Relaxed point defects in Ir4Ge5 (P-4c2)

Each is one defect in a periodic cell, named by the atoms that it adds and removes. Nearby atoms may have rearranged, and its site needn't be the most stable one. Unless it was free, the lattice is the bulk crystal's, which may come from another functional.

One Ir vacancy (Ge80Ir63, charge +1), relaxed in r2SCAN:
143
Lattice="11.287 0 0 0 11.287 0 0 0 18.3652" pbc="T T T"
Ge 1.86 1.047 1.042
Ge 7.554 1.113 1.028
Ir 5.639 2.824 1.011
Ir 11.284 2.821 1.024
Ge 3.736 4.534 1.026
Ge 9.424 4.596 1.041
Ge 1.869 6.702 1.021
Ge 7.534 6.727 1.004
Ir 5.641 8.465 1.008
Ir 11.284 8.465 1.012
Ge 3.751 10.2 1
Ge 9.421 10.232 1.023
Ir 2.773 2.807 2.526
Ir 8.522 2.836 2.527
Ir 2.843 8.456 2.46
Ir 8.453 8.473 2.46
Ge 4.804 1.326 2.696
Ge 6.486 4.283 2.728
Ge 4.82 6.926 2.664
Ge 6.471 9.981 2.682
Ge 10.484 1.375 2.786
Ge 0.804 4.264 2.785
Ge 10.454 7.053 2.785
Ge 0.833 9.858 2.801
Ir 8.481 0.005 3.187
Ir 2.802 5.637 3.188
Ir 8.464 5.652 3.185
Ir 2.817 11.276 3.184
Ir 0.023 0.008 4.587
Ir 5.656 0.012 4.571
Ge 7.491 1.821 4.578
Ge 3.803 3.817 4.574
Ir 5.64 5.636 4.574
Ir 11.267 5.638 4.585
Ge 1.845 7.445 4.583
Ge 7.471 7.436 4.579
Ge 3.825 9.49 4.574
Ge 9.443 9.487 4.585
Ge 1.857 1.675 4.716
Ge 9.432 3.974 4.723
Ir 0.002 8.465 5.843
Ir 5.646 2.82 5.91
Ir 5.646 8.463 5.92
Ge 10.095 0.948 6.513
Ge 1.189 4.695 6.509
Ge 4.308 6.481 6.45
Ge 6.966 10.451 6.465
Ge 4.443 0.815 6.563
Ge 6.824 4.832 6.586
Ge 10.158 6.466 6.635
Ge 1.129 10.466 6.633
Ir 2.782 2.85 6.676
Ir 8.506 2.797 6.674
Ir 8.47 8.441 6.652
Ir 2.822 8.496 6.652
Ir 8.475 0.017 8.12
Ir 2.812 5.622 8.114
Ir 8.456 5.648 8.149
Ge 6.762 7.578 8.144
Ge 4.532 9.355 8.141
Ir 2.833 11.28 8.145
Ge 6.762 1.918 8.151
Ge 4.525 3.723 8.154
Ge 1.163 7.615 8.179
Ge 10.126 9.317 8.18
Ge 1.401 2.029 8.433
Ge 9.894 3.614 8.423
Ir 0.004 0.085 8.83
Ir 11.283 5.562 8.828
Ir 5.647 5.646 9.141
Ir 5.644 11.284 9.151
Ge 3.711 6.759 10.145
Ge 7.581 10.169 10.149
Ge 9.459 1.004 10.226
Ge 3.741 1.076 10.212
Ir 5.644 2.821 10.18
Ge 1.828 4.642 10.226
Ge 7.545 4.567 10.212
Ge 9.478 6.669 10.209
Ir 5.643 8.465 10.174
Ir 11.283 8.46 10.219
Ge 1.807 10.257 10.207
Ir 11.286 2.822 10.261
Ir 2.841 2.845 11.634
Ir 8.451 2.8 11.634
Ir 8.462 8.446 11.637
Ir 2.831 8.484 11.635
Ge 6.473 1.25 11.803
Ge 4.817 4.396 11.804
Ge 6.474 6.936 11.839
Ge 4.814 10.006 11.829
Ge 0.832 1.512 12.137
Ge 10.456 4.131 12.141
Ge 0.823 7.13 12.081
Ge 10.466 9.807 12.075
Ir 2.786 0.016 12.349
Ir 8.498 5.627 12.349
Ir 2.79 5.661 12.348
Ir 8.497 11.269 12.35
Ge 3.83 1.803 13.745
Ge 7.456 3.839 13.745
Ir 5.645 5.648 13.743
Ge 3.825 7.449 13.745
Ge 7.463 9.481 13.744
Ir 5.65 11.286 13.742
Ge 9.381 1.739 13.804
Ge 1.906 3.903 13.801
Ir 0.002 5.652 13.807
Ge 9.401 7.399 13.794
Ge 1.885 9.528 13.79
Ir 0.001 11.281 13.805
Ir -0.001 2.824 14.958
Ir 0 8.465 14.994
Ir 5.642 2.821 15.085
Ir 5.643 8.468 15.085
Ge 6.853 0.823 15.748
Ge 4.434 4.822 15.745
Ge 6.865 6.468 15.734
Ge 4.415 10.466 15.724
Ge 1.17 0.859 15.806
Ir 2.824 2.817 15.832
Ir 8.461 2.829 15.833
Ge 10.114 4.787 15.804
Ge 1.183 6.496 15.802
Ir 2.826 8.463 15.832
Ir 8.46 8.472 15.832
Ge 10.101 10.435 15.8
Ir 2.828 0.008 17.336
Ir 8.464 0.009 17.343
Ge 4.513 1.945 17.342
Ge 6.773 3.698 17.345
Ir 2.824 5.635 17.342
Ir 8.459 5.635 17.337
Ge 4.513 7.59 17.341
Ge 6.774 9.346 17.344
Ge 10.106 1.984 17.378
Ge 1.182 3.663 17.382
Ge 10.109 7.617 17.368
Ge 1.175 9.313 17.368
Ir 0.001 0.004 18.157
Ir 0 5.642 18.162
Ir 5.655 0.009 18.271
Ir 5.634 5.64 18.262

One Ir vacancy (Ge80Ir63, charge -1), loosely relaxed in r2SCAN:
143
Lattice="11.287 0 0 0 11.287 0 0 0 18.3652" pbc="T T T"
Ir 5.658 0.002 0.016
Ge 1.893 1.077 1.031
Ge 7.584 1.141 1.025
Ir 5.638 2.83 1.026
Ir 11.284 2.826 1.04
Ge 3.73 4.534 1.033
Ge 1.876 6.715 1.028
Ge 7.547 6.744 1.024
Ir 0.001 8.462 1.011
Ir 5.643 8.461 1.01
Ge 3.721 10.172 0.997
Ge 9.391 10.214 1.024
Ge 9.414 4.591 1.055
Ir 2.783 2.811 2.527
Ir 8.521 2.844 2.537
Ir 2.832 8.453 2.481
Ir 8.455 8.483 2.49
Ge 6.473 10.054 2.608
Ge 4.807 1.303 2.675
Ge 6.485 4.295 2.741
Ge 4.828 6.907 2.654
Ge 0.838 9.963 2.69
Ge 10.479 1.351 2.763
Ge 0.801 4.3 2.771
Ge 10.457 7.036 2.763
Ir 8.483 0.014 3.227
Ir 2.804 5.641 3.203
Ir 8.465 5.663 3.209
Ir 2.834 11.271 3.216
Ir 0.033 0.005 4.577
Ir 5.651 0.008 4.568
Ge 7.49 1.836 4.593
Ge 3.795 3.844 4.604
Ir 5.648 5.647 4.589
Ir 11.263 5.66 4.6
Ge 1.838 7.445 4.6
Ge 7.478 7.451 4.604
Ge 3.865 9.443 4.554
Ge 9.487 9.492 4.59
Ge 1.83 1.739 4.653
Ge 9.427 3.975 4.746
Ir 5.628 2.807 5.916
Ir 0.015 8.491 5.931
Ir 5.665 8.5 5.944
Ge 1.379 10.447 6.408
Ge 7.086 10.476 6.362
Ge 4.348 0.834 6.478
Ge 1.203 4.709 6.511
Ge 10.261 1.14 6.573
Ge 6.792 4.821 6.622
Ge 4.444 6.475 6.587
Ir 2.761 2.834 6.652
Ir 8.44 2.82 6.684
Ge 10.159 6.461 6.661
Ir 2.848 8.457 6.668
Ir 8.501 8.462 6.673
Ge 0.932 1.844 8.02
Ir 2.814 0.011 8.132
Ir 8.503 0.038 8.11
Ge 6.701 1.872 8.136
Ir 2.805 5.615 8.133
Ge 4.583 9.405 8.126
Ge 10.235 9.441 8.134
Ge 4.464 3.663 8.184
Ir 8.445 5.657 8.169
Ge 1.164 7.592 8.182
Ge 6.807 7.621 8.182
Ge 9.87 3.617 8.41
Ir 11.274 5.551 8.859
Ir 5.628 5.644 9.01
Ir 5.629 0 9.306
Ir 0.002 11.262 9.433
Ge 7.615 10.136 10.123
Ge 9.298 1.111 10.196
Ge 3.655 1.155 10.157
Ir 5.635 2.837 10.203
Ir 11.282 2.821 10.21
Ge 1.844 4.558 10.189
Ge 7.484 4.6 10.235
Ge 3.744 6.698 10.186
Ge 9.459 6.687 10.206
Ir 5.634 8.442 10.193
Ir 11.283 8.402 10.206
Ge 1.992 10.13 10.164
Ir 2.793 2.828 11.671
Ir 8.428 2.833 11.677
Ir 2.854 8.444 11.663
Ir 8.49 8.454 11.656
Ge 0.833 1.177 11.765
Ge 6.458 1.205 11.766
Ge 4.825 10.081 11.759
Ge 10.465 10.078 11.758
Ge 4.801 4.286 11.935
Ge 6.477 7.011 11.939
Ge 10.466 4.19 12.031
Ge 0.824 7.059 12.016
Ir 8.456 0 12.427
Ir 2.796 5.633 12.356
Ir 8.481 5.64 12.355
Ir 2.836 11.281 12.443
Ge 3.825 1.813 13.763
Ge 9.453 1.788 13.779
Ge 1.834 3.836 13.783
Ge 7.471 3.845 13.782
Ir 5.647 5.644 13.781
Ir 11.281 5.638 13.799
Ge 3.816 7.433 13.767
Ge 9.448 7.443 13.773
Ge 1.823 9.478 13.763
Ge 7.462 9.473 13.753
Ir 0.001 11.279 13.763
Ir 5.649 11.285 13.757
Ir 5.641 2.819 15.117
Ir 11.281 2.82 15.088
Ir 5.643 8.464 15.111
Ir 11.286 8.46 15.085
Ge 4.336 10.455 15.646
Ge 1.229 0.827 15.727
Ge 6.915 0.823 15.69
Ge 4.402 4.815 15.745
Ge 6.885 6.469 15.746
Ge 10.042 10.457 15.719
Ge 10.083 4.81 15.794
Ge 1.199 6.467 15.786
Ir 2.82 8.45 15.845
Ir 8.456 8.471 15.846
Ir 2.827 2.814 15.856
Ir 8.463 2.829 15.856
Ir 2.832 0.002 17.331
Ir 8.467 0.009 17.341
Ge 4.547 1.912 17.339
Ge 4.517 7.581 17.348
Ge 1.124 9.338 17.336
Ge 6.743 9.374 17.331
Ge 10.164 1.951 17.355
Ge 1.152 3.67 17.376
Ge 6.767 3.707 17.358
Ir 2.821 5.634 17.355
Ir 8.458 5.639 17.361
Ge 10.132 7.607 17.361
Ir 11.285 5.642 18.215
Ir 5.637 5.646 18.309
Ir 0.005 11.283 18.267

One Ir vacancy (Ge80Ir63, charge -3), relaxed in r2SCAN:
143
Lattice="11.287 0 0 0 11.287 0 0 0 18.3652" pbc="T T T"
Ir 0.027 0.039 0.33
Ir 5.68 5.647 0.281
Ir 11.269 5.598 0.322
Ir 5.613 11.28 0.286
Ge 1.754 1.78 0.56
Ge 9.54 3.86 0.562
Ge 7.612 1.162 1.011
Ir 5.643 2.82 1.047
Ge 3.68 4.488 1.016
Ge 1.979 6.891 0.964
Ge 9.309 10.046 0.971
Ge 3.593 10.167 1.043
Ge 7.701 6.751 1.051
Ir 0.001 8.464 1.077
Ir 5.644 8.464 1.063
Ge 10.391 1.149 2.437
Ge 0.899 4.503 2.434
Ir 2.808 2.832 2.516
Ir 8.483 2.813 2.517
Ge 10.385 6.701 2.51
Ge 0.913 10.237 2.507
Ge 4.691 1.148 2.56
Ge 6.594 4.497 2.56
Ge 4.801 6.788 2.577
Ir 2.826 8.464 2.555
Ir 8.465 8.468 2.554
Ge 6.492 10.145 2.573
Ir 2.825 5.652 3.41
Ir 8.466 11.282 3.419
Ir 8.476 5.671 3.605
Ir 2.818 11.265 3.629
Ge 1.69 1.962 4.52
Ge 9.582 3.694 4.532
Ir 5.644 0.007 4.59
Ir 11.272 0.034 4.552
Ge 7.382 1.882 4.58
Ge 3.895 3.77 4.587
Ir 0.019 5.617 4.557
Ir 5.647 5.643 4.595
Ge 1.721 7.517 4.578
Ge 7.369 7.59 4.596
Ge 3.92 9.335 4.597
Ge 9.57 9.411 4.575
Ir 5.641 2.819 6.049
Ir 11.285 2.82 6.047
Ir 0.001 8.463 6.05
Ir 5.644 8.464 6.07
Ge 4.034 0.837 6.172
Ge 7.211 4.805 6.212
Ge 9.708 6.471 6.168
Ge 1.569 10.458 6.17
Ge 9.809 0.817 6.296
Ge 1.45 4.827 6.323
Ge 4.182 6.456 6.327
Ge 7.101 10.475 6.323
Ir 8.464 2.799 6.773
Ir 2.82 2.853 6.773
Ir 2.818 8.439 6.785
Ir 8.469 8.495 6.782
Ge 6.651 1.828 8.15
Ir 8.473 5.641 8.142
Ir 2.811 11.284 8.138
Ge 1.026 1.825 8.151
Ge 4.629 3.811 8.155
Ge 10.257 3.815 8.157
Ir 2.817 5.642 8.165
Ge 1.008 7.475 8.157
Ge 6.685 7.475 8.173
Ge 4.604 9.46 8.171
Ge 10.282 9.461 8.152
Ir 8.469 11.285 8.161
Ir 5.643 0.002 9.468
Ir 11.285 0.003 9.464
Ir 0.002 5.643 9.463
Ir 5.645 5.644 9.466
Ge 3.649 1.202 10.139
Ge 7.636 4.444 10.147
Ge 9.298 6.847 10.144
Ge 1.989 10.085 10.146
Ge 9.297 1.2 10.158
Ir 0 2.822 10.233
Ir 5.642 2.823 10.242
Ge 1.988 4.448 10.164
Ge 3.656 6.836 10.167
Ir -0.001 8.467 10.242
Ir 5.644 8.467 10.244
Ge 7.632 10.095 10.168
Ir 2.819 2.819 11.73
Ir 8.471 2.823 11.731
Ir 2.822 8.467 11.733
Ir 8.467 8.463 11.733
Ge 0.848 1.148 11.753
Ge 6.492 1.155 11.766
Ge 4.797 4.485 11.772
Ge 10.44 4.492 11.758
Ge 0.854 6.805 11.765
Ge 6.497 6.801 11.77
Ge 4.791 10.127 11.775
Ge 10.433 10.125 11.769
Ir 2.826 5.645 12.569
Ir 8.472 5.646 12.568
Ir 2.814 11.284 12.571
Ir 8.46 11.284 12.575
Ir 5.637 0.003 13.81
Ir 11.276 0.001 13.797
Ge 3.89 1.866 13.767
Ge 9.543 1.867 13.778
Ge 1.746 3.778 13.778
Ge 7.399 3.779 13.768
Ir 0.015 5.648 13.797
Ir 5.651 5.648 13.811
Ge 3.877 7.514 13.793
Ge 9.522 7.514 13.792
Ge 1.764 9.414 13.79
Ge 7.408 9.414 13.792
Ir 5.646 2.817 15.232
Ir 0.001 8.464 15.239
Ir 5.645 8.461 15.239
Ir 0.002 2.815 15.288
Ge 1.464 0.826 15.502
Ge 7.118 0.822 15.526
Ge 4.194 4.819 15.544
Ge 9.854 4.812 15.523
Ge 1.404 6.463 15.597
Ge 7.073 6.467 15.598
Ge 4.233 10.46 15.607
Ge 9.896 10.466 15.602
Ir 2.836 2.818 15.865
Ir 8.455 2.834 15.868
Ir 2.819 8.469 15.94
Ir 8.47 8.464 15.94
Ge 4.612 1.847 17.348
Ge 6.678 3.791 17.348
Ir 2.783 0.023 17.37
Ir 8.509 5.611 17.37
Ir 2.826 5.659 17.372
Ge 4.597 7.51 17.386
Ge 10.244 7.489 17.384
Ge 1.044 9.441 17.383
Ge 6.695 9.418 17.386
Ir 8.465 11.268 17.372
Ge 10.22 1.909 17.47
Ge 1.073 3.731 17.466

One Ge vacancy (Ge79Ir64, charge -4), loosely relaxed in r2SCAN:
143
Lattice="11.287 0 0 0 11.287 0 0 0 18.3652" pbc="T T T"
Ir 5.641 0.005 0.101
Ge 7.609 1.124 0.992
Ir 5.637 2.831 0.997
Ge 3.716 4.538 1.003
Ge 7.567 6.782 1.002
Ir 5.637 8.469 1.004
Ge 3.675 10.156 0.986
Ge 1.811 1.035 1.059
Ir 11.276 2.825 1.089
Ge 9.455 4.624 1.056
Ge 1.827 6.666 1.06
Ir 11.283 8.475 1.063
Ge 9.466 10.291 1.067
Ir 8.426 2.862 2.444
Ir 2.867 2.795 2.458
Ir 2.829 8.439 2.482
Ir 8.463 8.508 2.483
Ge 4.823 1.202 2.566
Ge 6.459 4.377 2.64
Ge 4.815 6.912 2.642
Ge 6.481 10.067 2.602
Ge 10.465 7.095 2.875
Ge 0.817 9.83 2.908
Ge 0.836 4.057 3.036
Ge 10.454 1.646 3.103
Ir 8.508 0.03 3.201
Ir 2.79 5.629 3.178
Ir 8.467 5.689 3.188
Ir 2.799 11.261 3.197
Ir 5.643 0.013 4.561
Ge 1.941 1.73 4.644
Ge 7.476 1.803 4.587
Ge 3.854 3.838 4.571
Ir 0.005 5.668 4.636
Ir 5.665 5.656 4.572
Ge 1.87 7.403 4.635
Ge 7.475 7.484 4.585
Ge 3.838 9.462 4.58
Ge 9.431 9.557 4.638
Ge 9.311 3.957 4.653
Ir 0.013 11.284 4.654
Ir 11.253 2.828 5.561
Ir 0.018 8.497 5.844
Ir 5.67 2.786 5.953
Ir 5.662 8.479 5.961
Ge 4.199 0.849 6.387
Ge 6.906 4.813 6.541
Ge 4.332 6.473 6.465
Ge 6.983 10.488 6.452
Ir 2.839 2.925 6.573
Ir 8.471 2.811 6.672
Ge 1.12 4.681 6.672
Ge 10.164 6.506 6.669
Ir 2.841 8.465 6.669
Ir 8.482 8.466 6.676
Ge 1.154 10.498 6.703
Ge 10.321 0.96 6.811
Ge 6.728 1.864 8.128
Ge 4.544 3.743 8.113
Ir 2.831 5.621 8.145
Ge 4.573 9.402 8.146
Ir 8.469 0.028 8.155
Ge 10.236 3.526 8.18
Ir 8.474 5.628 8.158
Ge 6.778 7.545 8.158
Ge 1.19 7.628 8.206
Ge 10.13 9.335 8.232
Ir 2.897 11.19 8.156
Ir 11.283 5.621 8.917
Ir -0.001 0.035 8.995
Ir 5.658 5.635 9.222
Ir 5.651 11.285 9.362
Ge 3.589 1.334 9.928
Ge 9.439 1.095 10.216
Ir 5.642 2.826 10.16
Ge 1.843 4.545 10.186
Ge 7.607 4.482 10.155
Ge 9.448 6.651 10.232
Ge 3.698 6.76 10.164
Ir 0.008 8.439 10.226
Ir 5.655 8.446 10.176
Ge 7.637 10.136 10.159
Ge 1.896 10.248 10.202
Ir 11.271 2.865 10.283
Ge 6.458 1.157 11.701
Ir 2.818 2.826 11.654
Ir 8.411 2.797 11.69
Ir 8.465 8.429 11.666
Ir 2.832 8.464 11.671
Ge 4.793 10.15 11.661
Ge 0.832 1.234 11.793
Ge 4.812 4.397 11.783
Ge 6.472 6.845 11.77
Ge 0.832 7.038 12.009
Ge 10.454 9.887 11.971
Ge 10.454 4.158 12.068
Ir 2.795 5.634 12.371
Ir 8.491 5.625 12.389
Ir 2.806 11.267 12.438
Ir 8.486 11.27 12.404
Ge 3.833 1.826 13.723
Ge 3.841 7.455 13.735
Ge 7.428 9.452 13.728
Ir 5.635 11.281 13.729
Ir 11.277 0.003 13.771
Ge 9.454 1.787 13.78
Ge 1.842 3.836 13.779
Ge 7.435 3.817 13.755
Ir 5.641 5.635 13.756
Ir 11.281 5.643 13.804
Ge 9.42 7.414 13.8
Ge 1.837 9.489 13.783
Ir 5.632 2.803 15.136
Ir 11.281 2.831 15.064
Ir 5.633 8.475 15.129
Ir 11.277 8.458 15.053
Ge 6.978 0.817 15.597
Ge 4.284 10.465 15.591
Ge 4.359 4.812 15.687
Ge 6.898 6.469 15.701
Ge 1.181 0.84 15.768
Ge 10.098 4.81 15.804
Ge 1.173 6.477 15.799
Ir 2.818 8.441 15.849
Ir 8.447 8.482 15.849
Ge 10.099 10.451 15.776
Ir 2.822 2.807 15.856
Ir 8.457 2.837 15.853
Ir 2.828 0 17.322
Ir 8.447 0.001 17.319
Ge 4.551 1.884 17.325
Ge 6.748 3.723 17.337
Ir 2.826 5.646 17.341
Ir 8.452 5.654 17.344
Ge 4.532 7.568 17.337
Ge 6.723 9.409 17.324
Ge 10.127 1.997 17.396
Ge 1.169 3.654 17.413
Ge 10.106 7.643 17.394
Ge 1.151 9.297 17.378
Ir 11.284 0.002 18.122
Ir 11.282 5.655 18.134
Ir 5.644 5.651 18.347

One interstitial Ir atom (Ge80Ir65, charge +1), relaxed in r2SCAN:
145
Lattice="11.287 0 0 0 11.287 0 0 0 18.3652" pbc="T T T"
Ir 5.662 5.637 0.075
Ir 5.634 11.273 0.108
Ir 5.641 2.815 0.82
Ge 7.64 6.898 0.883
Ge 3.646 10.028 0.89
Ge 7.604 1.145 0.977
Ge 3.694 4.505 0.985
Ir 5.645 8.458 0.988
Ge 9.44 10.264 1.05
Ge 1.835 1.021 1.067
Ir 0.003 2.815 1.094
Ge 9.456 4.621 1.073
Ge 1.848 6.659 1.052
Ir -0.001 8.457 1.061
Ge 4.809 0.961 2.321
Ge 6.47 4.701 2.302
Ir 2.92 2.769 2.503
Ir 8.367 2.873 2.504
Ir 2.805 8.426 2.479
Ir 8.476 8.499 2.474
Ge 6.481 10.015 2.626
Ge 4.808 6.962 2.676
Ge 0.814 9.877 2.834
Ge 0.869 4.142 2.928
Ge 10.469 7.074 2.868
Ge 10.418 1.526 2.96
Ir 8.493 0.018 3.216
Ir 2.803 5.622 3.219
Ir 8.499 5.664 3.211
Ir 2.787 11.262 3.212
Ir 5.647 2.842 3.53
Ge 1.902 1.763 4.631
Ge 9.378 3.882 4.644
Ir 0.001 5.631 4.631
Ir 5.674 5.721 4.587
Ge 1.864 7.397 4.637
Ge 7.481 7.481 4.58
Ge 3.81 9.444 4.58
Ge 9.428 9.523 4.63
Ir 5.615 11.216 4.585
Ir 11.283 11.284 4.629
Ge 7.468 1.702 4.718
Ge 3.825 3.944 4.731
Ir -0.001 2.812 5.81
Ir -0.001 8.451 5.86
Ir 5.643 8.462 5.96
Ir 5.647 2.784 6.222
Ge 4.3 0.789 6.471
Ge 6.938 4.824 6.502
Ge 6.904 10.463 6.532
Ge 4.404 6.456 6.559
Ge 10.092 6.481 6.622
Ge 1.185 10.428 6.617
Ge 10.147 0.841 6.669
Ir 2.805 2.837 6.69
Ir 8.481 2.791 6.693
Ge 1.135 4.785 6.669
Ir 2.83 8.464 6.681
Ir 8.459 8.455 6.675
Ge 6.754 1.886 8.231
Ge 1.173 1.974 8.233
Ge 4.536 3.716 8.226
Ge 10.105 3.651 8.241
Ir 2.828 5.625 8.175
Ir 8.457 5.632 8.169
Ge 6.755 7.542 8.165
Ge 1.175 7.616 8.21
Ge 10.122 9.287 8.205
Ge 4.545 9.382 8.163
Ir 2.824 11.267 8.165
Ir 8.457 11.278 8.174
Ir 0.004 5.635 8.993
Ir 11.282 11.274 8.988
Ir 5.642 5.648 9.271
Ir 5.644 11.261 9.321
Ge 9.427 1.03 10.242
Ge 3.687 1.127 10.184
Ir 5.644 2.811 10.245
Ir 11.286 2.81 10.245
Ge 7.585 4.496 10.188
Ge 1.861 4.591 10.24
Ge 9.422 6.68 10.231
Ge 3.693 6.772 10.19
Ir 5.643 8.453 10.186
Ir 11.285 8.451 10.229
Ge 7.606 10.128 10.188
Ge 1.86 10.224 10.233
Ir 2.824 2.831 11.673
Ir 8.464 2.79 11.674
Ir 8.462 8.43 11.678
Ir 2.829 8.476 11.677
Ge 6.481 1.188 11.785
Ge 4.81 4.41 11.811
Ge 6.469 6.842 11.761
Ge 4.815 10.075 11.753
Ge 0.831 1.397 12.019
Ge 10.456 4.227 12.015
Ge 0.83 7.044 12.006
Ge 10.459 9.861 12.009
Ir 2.797 5.647 12.406
Ir 8.488 5.626 12.402
Ir 2.795 11.28 12.408
Ir 8.495 11.261 12.412
Ge 3.835 1.807 13.74
Ge 7.453 3.813 13.741
Ge 3.849 7.464 13.746
Ge 7.438 9.441 13.742
Ge 9.443 1.775 13.792
Ge 1.85 3.852 13.795
Ir 0.003 5.639 13.795
Ir 5.647 5.643 13.754
Ge 9.435 7.418 13.799
Ge 1.847 9.483 13.794
Ir -0.001 11.271 13.796
Ir 5.645 11.27 13.75
Ir 0.002 2.813 15.054
Ir 5.644 2.809 15.1
Ir 5.643 8.459 15.139
Ir 11.286 8.454 15.06
Ge 6.995 0.822 15.597
Ge 4.314 4.803 15.621
Ge 6.979 6.465 15.627
Ge 4.288 10.45 15.601
Ge 1.176 0.829 15.792
Ir 2.82 2.792 15.837
Ir 8.471 2.834 15.84
Ge 10.111 4.797 15.786
Ge 1.196 6.469 15.787
Ge 10.089 10.443 15.784
Ir 2.826 8.435 15.856
Ir 8.461 8.479 15.854
Ge 4.568 1.857 17.251
Ge 6.726 3.756 17.252
Ir 2.844 5.636 17.336
Ir 8.467 5.632 17.326
Ge 4.566 7.523 17.308
Ge 6.72 9.406 17.301
Ir 2.826 11.28 17.326
Ir 8.448 11.286 17.332
Ge 10.13 1.985 17.391
Ge 1.172 3.645 17.395
Ge 10.148 7.619 17.369
Ge 1.137 9.293 17.368
Ir 0.01 5.631 18.155
Ir 11.284 11.283 18.156

One interstitial Ir atom (Ge80Ir65, charge +3), relaxed in r2SCAN:
145
Lattice="11.287 0 0 0 11.287 0 0 0 18.3652" pbc="T T T"
Ir 11.277 5.666 0.179
Ir 5.646 11.282 0.198
Ge 7.631 1.125 0.999
Ir 0.002 2.824 1.021
Ir 5.62 2.823 1.024
Ge 9.31 4.521 0.995
Ge 7.505 6.736 1.017
Ge 1.972 6.76 1.021
Ir 5.641 8.448 1.044
Ir -0.001 8.482 1.043
Ge 3.657 10.144 0.998
Ge 9.422 10.191 1.015
Ge 1.762 0.984 1.212
Ge 3.884 4.65 1.204
Ir 8.474 2.821 2.502
Ir 2.822 8.463 2.511
Ir 8.471 8.462 2.475
Ge 4.8 1.157 2.584
Ge 10.445 6.809 2.564
Ge 6.499 10.09 2.584
Ir 2.859 2.818 2.705
Ge 0.866 4.386 2.651
Ge 10.481 1.377 2.784
Ge 6.458 4.242 2.793
Ge 4.852 7.134 2.909
Ge 0.791 9.79 2.914
Ir 8.511 0.003 3.235
Ir 8.422 5.637 3.23
Ir 2.87 5.658 3.253
Ir 2.773 11.267 3.254
Ir 0.002 0.008 4.635
Ge 7.457 1.79 4.602
Ge 9.476 3.849 4.602
Ir 0.002 5.64 4.586
Ir 5.649 5.632 4.629
Ge 1.831 7.431 4.634
Ge 7.494 7.473 4.583
Ge 3.817 9.494 4.63
Ge 9.449 9.457 4.585
Ir 5.652 11.278 4.588
Ge 1.835 1.794 4.671
Ge 3.833 3.846 4.676
Ir 0 8.467 5.923
Ir 5.652 8.459 5.922
Ir 5.66 2.819 5.979
Ir 11.285 2.822 5.962
Ge 4.358 0.825 6.499
Ge 9.993 0.828 6.526
Ge 1.293 4.813 6.506
Ge 6.965 4.814 6.506
Ge 10.033 6.471 6.534
Ge 6.92 10.455 6.52
Ge 4.407 6.476 6.579
Ge 1.228 10.455 6.595
Ir 2.83 2.822 6.736
Ir 8.472 2.819 6.677
Ir 2.827 8.468 6.693
Ir 8.469 8.463 6.679
Ge 1.111 1.923 8.183
Ge 6.757 1.92 8.161
Ge 4.547 3.734 8.182
Ge 10.178 3.719 8.159
Ir 2.814 5.65 8.161
Ir 8.468 5.654 8.166
Ge 1.116 7.57 8.17
Ge 6.766 7.569 8.163
Ge 4.539 9.37 8.168
Ge 10.161 9.355 8.17
Ir 2.838 11.28 8.163
Ir 8.463 11.278 8.167
Ir 5.657 0.002 9.204
Ir 11.275 5.647 9.181
Ir 5.644 5.658 9.21
Ir 0.004 11.278 9.18
Ge 3.72 1.118 10.177
Ge 9.365 1.11 10.193
Ir 5.654 2.835 10.197
Ir 11.281 2.818 10.2
Ge 1.919 4.542 10.18
Ge 7.58 4.525 10.186
Ge 3.709 6.766 10.199
Ge 9.356 6.766 10.202
Ir 5.652 8.465 10.193
Ir 11.282 8.471 10.196
Ge 1.929 10.176 10.203
Ge 7.581 10.158 10.195
Ir 2.821 2.826 11.634
Ir 8.467 2.821 11.67
Ir 2.821 8.47 11.692
Ir 8.463 8.466 11.691
Ge 6.477 1.221 11.763
Ge 0.832 1.283 11.847
Ge 4.816 4.386 11.832
Ge 10.453 4.415 11.781
Ge 0.828 6.933 11.83
Ge 6.471 6.889 11.815
Ge 4.812 10.006 11.821
Ge 10.456 10.027 11.835
Ir 2.82 5.655 12.396
Ir 2.818 11.281 12.409
Ir 8.461 11.285 12.446
Ir 8.469 5.65 12.453
Ir 5.632 0.004 13.727
Ge 3.85 1.834 13.69
Ge 9.502 1.831 13.729
Ge 1.791 3.831 13.69
Ge 7.419 3.81 13.724
Ir 0.006 5.651 13.736
Ir 0.002 0.003 13.774
Ir 5.645 5.649 13.778
Ge 3.851 7.452 13.766
Ge 9.457 7.492 13.78
Ge 7.452 9.444 13.769
Ge 1.785 9.471 13.76
Ir 5.659 2.768 15.115
Ir 11.265 2.88 15.107
Ir -0.001 8.425 15.138
Ir 5.632 8.511 15.141
Ge 7.14 0.791 15.447
Ge 9.778 4.856 15.441
Ge 4.226 10.48 15.548
Ge 1.373 6.458 15.59
Ge 1.214 0.87 15.737
Ir 2.822 2.844 15.656
Ir 8.465 2.822 15.846
Ge 4.464 4.792 15.77
Ge 6.839 6.495 15.772
Ge 10.091 10.446 15.772
Ir 2.815 8.464 15.866
Ir 8.457 8.473 15.879
Ge 4.657 1.763 17.166
Ge 0.96 3.879 17.164
Ir 2.826 0.024 17.341
Ir 8.449 0.002 17.323
Ge 10.16 1.974 17.342
Ir 2.805 5.605 17.347
Ir 8.475 5.641 17.323
Ge 10.179 7.518 17.348
Ge 6.719 9.43 17.339
Ge 6.778 3.663 17.361
Ge 4.514 7.619 17.368
Ge 1.109 9.315 17.362
Ir 11.277 0.002 18.192
Ir 5.644 5.646 18.176
Ir 2.802 2.819 18.357
